Relaxed structures: Fm-3m HoTe(100) on Pn-3m Cu2O(111)

5 cells of HoTe(100) on 3 of Cu2O(111), with [001] along [10-1]; the film is strained by +2.3% and −1.5% in the plane and +0.2% along its normal. The learned potential PET-MAD placed the film on the substrate, for up to three pairs of terminations. DFT then relaxed up to 6 Å on each side of the interface, with the rest of the substrate held and the rest of the film rigid, and the same atoms of each slab alone.

The interface (108 Cu, 20 Ho, 54 O and 20 Te atoms), relaxed in r2SCAN+rVV10:
202
Lattice="5.996 0 0 -2.998 15.578 0 0 0 46.08" pbc="T T F"
O 3 1.224 6.605
O 0.002 6.417 6.605
O 3 11.61 6.605
Cu 1.522 0.423 7.26
Cu 4.491 0.457 7.275
Cu 2.971 2.905 7.27
Cu 1.493 5.65 7.275
Cu 4.52 5.616 7.26
Cu -0.027 8.097 7.27
Cu -1.505 10.843 7.275
Cu 1.522 10.808 7.26
Cu 2.971 13.29 7.27
Cu 0.071 2.359 7.497
Cu 3.069 7.552 7.497
Cu 0.072 12.744 7.497
O 2.999 4.689 7.76
O 0.001 9.882 7.76
O 2.999 15.075 7.76
O -0.015 3.45 9.047
O 2.983 8.642 9.047
O -0.015 13.835 9.047
Cu 3.003 4.962 9.598
Cu -0.007 5.174 9.625
Cu 0.005 10.155 9.598
Cu 2.991 10.367 9.625
Cu 3.003 15.348 9.598
Cu -0.007 15.559 9.625
Cu 1.473 2.615 9.727
Cu 4.501 2.601 9.713
Cu 1.503 7.794 9.713
Cu 4.471 7.808 9.727
Cu -1.495 12.986 9.713
Cu 1.473 13.001 9.727
O 2.986 1.71 10.234
O -0.012 6.903 10.234
O 2.986 12.096 10.234
O 0 0 11.432
O 2.998 5.193 11.432
O 0 10.385 11.432
Cu 0 1.731 12.043
Cu 2.998 1.731 12.043
Cu 1.499 4.327 12.043
Cu 4.497 4.327 12.043
Cu 0 6.923 12.043
Cu 2.998 6.923 12.043
Cu -1.499 9.52 12.043
Cu 1.499 9.52 12.043
Cu 0 12.116 12.043
Cu 2.998 12.116 12.043
Cu -1.499 14.713 12.043
Cu 1.499 14.713 12.043
O 0 3.462 12.655
O 2.998 8.654 12.655
O 0 13.847 12.655
O 2.998 1.731 13.879
O 0 6.923 13.879
O 2.998 12.116 13.879
Cu 1.499 0.865 14.491
Cu 4.497 0.865 14.491
Cu 0 3.462 14.491
Cu 2.998 3.462 14.491
Cu 1.499 6.058 14.491
Cu 4.497 6.058 14.491
Cu 0 8.654 14.491
Cu 2.998 8.654 14.491
Cu -1.499 11.251 14.491
Cu 1.499 11.251 14.491
Cu 0 13.847 14.491
Cu 2.998 13.847 14.491
O 0 0 15.103
O 2.998 5.193 15.103
O 0 10.385 15.103
O 0 3.462 16.327
O 2.998 8.654 16.327
O 0 13.847 16.327
Cu 0 0 16.939
Cu 2.998 0 16.939
Cu 1.499 2.596 16.939
Cu 4.497 2.596 16.939
Cu 0 5.193 16.939
Cu 2.998 5.193 16.939
Cu -1.499 7.789 16.939
Cu 1.499 7.789 16.939
Cu 0 10.385 16.939
Cu 2.998 10.385 16.939
Cu -1.499 12.982 16.939
Cu 1.499 12.982 16.939
O 2.998 1.731 17.551
O 0 6.923 17.551
O 2.998 12.116 17.551
O 0 0 18.775
O 2.998 5.193 18.775
O 0 10.385 18.775
Cu 0 1.731 19.387
Cu 2.998 1.731 19.387
Cu 1.499 4.327 19.387
Cu 4.497 4.327 19.387
Cu 0 6.923 19.387
Cu 2.998 6.923 19.387
Cu -1.499 9.52 19.387
Cu 1.499 9.52 19.387
Cu 0 12.116 19.387
Cu 2.998 12.116 19.387
Cu -1.499 14.713 19.387
Cu 1.499 14.713 19.387
O 0 3.462 19.999
O 2.998 8.654 19.999
O 0 13.847 19.999
O 2.998 1.731 21.223
O 0 6.923 21.223
O 2.998 12.116 21.223
Cu 1.499 0.865 21.835
Cu 4.497 0.865 21.835
Cu 0 3.462 21.835
Cu 2.998 3.462 21.835
Cu 1.499 6.058 21.835
Cu 4.497 6.058 21.835
Cu 0 8.654 21.835
Cu 2.998 8.654 21.835
Cu -1.499 11.251 21.835
Cu 1.499 11.251 21.835
Cu 0 13.847 21.835
Cu 2.998 13.847 21.835
O 0.003 0.013 22.417
O 2.994 5.187 22.521
O 0.003 10.385 22.513
O -0.06 3.304 23.648
O 0.202 14.046 23.628
O 2.847 8.607 23.656
Cu 4.418 7.727 24.053
Cu 2.999 10.397 24.076
Cu 1.661 13.003 24.057
Cu -1.261 13.076 24.099
Cu 1.366 7.656 24.216
Cu 3.018 15.436 24.239
Cu 1.447 2.489 24.311
Cu 4.392 2.549 24.292
Cu -0.11 5.045 24.256
Cu 3.079 0.177 24.353
Cu 2.833 5.09 24.391
Cu 0.029 10.166 24.37
O 3.243 12.164 24.536
O -0.151 6.788 24.767
O 2.938 1.864 25.157
O 2.997 15.07 26.029
O -0.014 9.998 26.231
O 2.661 4.832 26.254
Cu 4.666 6.759 26.341
Cu -1.876 10.38 26.327
Cu -1.149 14.644 26.26
Cu 2.608 12.721 26.41
Cu -0.194 1.239 26.515
Cu 1.154 3.796 26.503
Cu 4.319 3.991 26.456
Cu 1.828 10.454 26.46
Cu 1.168 14.629 26.561
Cu 0.244 12.379 26.804
Cu 2.957 1.044 27.061
Cu 3.054 8.419 27.085
O -0.32 2.935 27.232
O 1.357 7.318 27.292
O -1.601 12.878 27.672
Ho -0.084 8.636 27.935
Ho 2.57 5.908 28.129
Ho 3.085 11.566 28.766
Ho -0.428 14.238 28.863
Ho -0.336 2.421 29.261
Te 2.662 2.115 29.544
Te -0.335 5.403 29.696
Te 2.616 14.797 29.751
Te 3.127 8.602 29.852
Te 0.103 11.297 29.857
Ho 2.728 2.219 32.635
Ho -0.25 5.386 32.637
Ho 2.786 8.451 32.696
Ho -0.209 11.561 32.744
Ho 2.738 14.688 32.707
Te -0.268 2.246 32.803
Te -0.26 14.688 32.882
Te 2.747 5.33 32.962
Te -0.208 8.459 33.037
Te 2.793 11.582 32.976
Te 2.769 2.228 35.719
Te -0.229 5.344 35.719
Te 2.769 8.459 35.719
Te -0.229 11.575 35.719
Te 2.769 14.691 35.719
Ho -0.229 2.227 36.25
Ho 2.769 5.342 36.25
Ho -0.228 8.458 36.25
Ho 2.77 11.573 36.25
Ho -0.229 14.689 36.25
Ho 2.765 2.233 38.671
Ho -0.232 5.349 38.671
Ho 2.766 8.464 38.671
Ho -0.232 11.58 38.671
Ho 2.765 14.695 38.671
Te -0.233 2.233 39.355
Te 2.765 5.349 39.355
Te -0.233 8.464 39.355
Te 2.766 11.58 39.355
Te -0.233 14.695 39.355

The strained slab of Fm-3m HoTe(100) alone (20 Ho and 20 Te atoms), relaxed in r2SCAN+rVV10:
40
Lattice="5.996 0 0 -2.998 15.578 0 0 0 23.04" pbc="T T F"
Te 2.718 2.269 6.524
Te -0.279 5.374 6.522
Te 2.718 8.5 6.52
Te -0.279 11.61 6.525
Te 2.718 14.724 6.521
Ho -0.28 2.259 7.253
Ho 2.719 5.389 7.254
Ho -0.281 8.489 7.254
Ho 2.719 11.612 7.252
Ho -0.28 14.729 7.254
Ho 2.72 2.256 9.603
Ho -0.28 5.389 9.602
Ho 2.72 8.486 9.601
Ho -0.279 11.613 9.604
Ho 2.72 14.73 9.602
Te -0.279 2.27 10.236
Te 2.718 5.373 10.237
Te -0.278 8.5 10.238
Te 2.719 11.609 10.236
Te -0.278 14.724 10.238
Te 2.719 2.266 12.895
Te -0.279 5.382 12.895
Te 2.719 8.497 12.895
Te -0.279 11.613 12.895
Te 2.719 14.728 12.895
Ho -0.278 2.264 13.425
Ho 2.72 5.38 13.425
Ho -0.278 8.496 13.425
Ho 2.72 11.611 13.425
Ho -0.278 14.727 13.425
Ho 2.716 2.271 15.846
Ho -0.282 5.386 15.846
Ho 2.716 8.502 15.846
Ho -0.282 11.618 15.846
Ho 2.716 14.733 15.846
Te -0.282 2.271 16.53
Te 2.716 5.386 16.53
Te -0.282 8.502 16.53
Te 2.716 11.618 16.53
Te -0.282 14.733 16.53
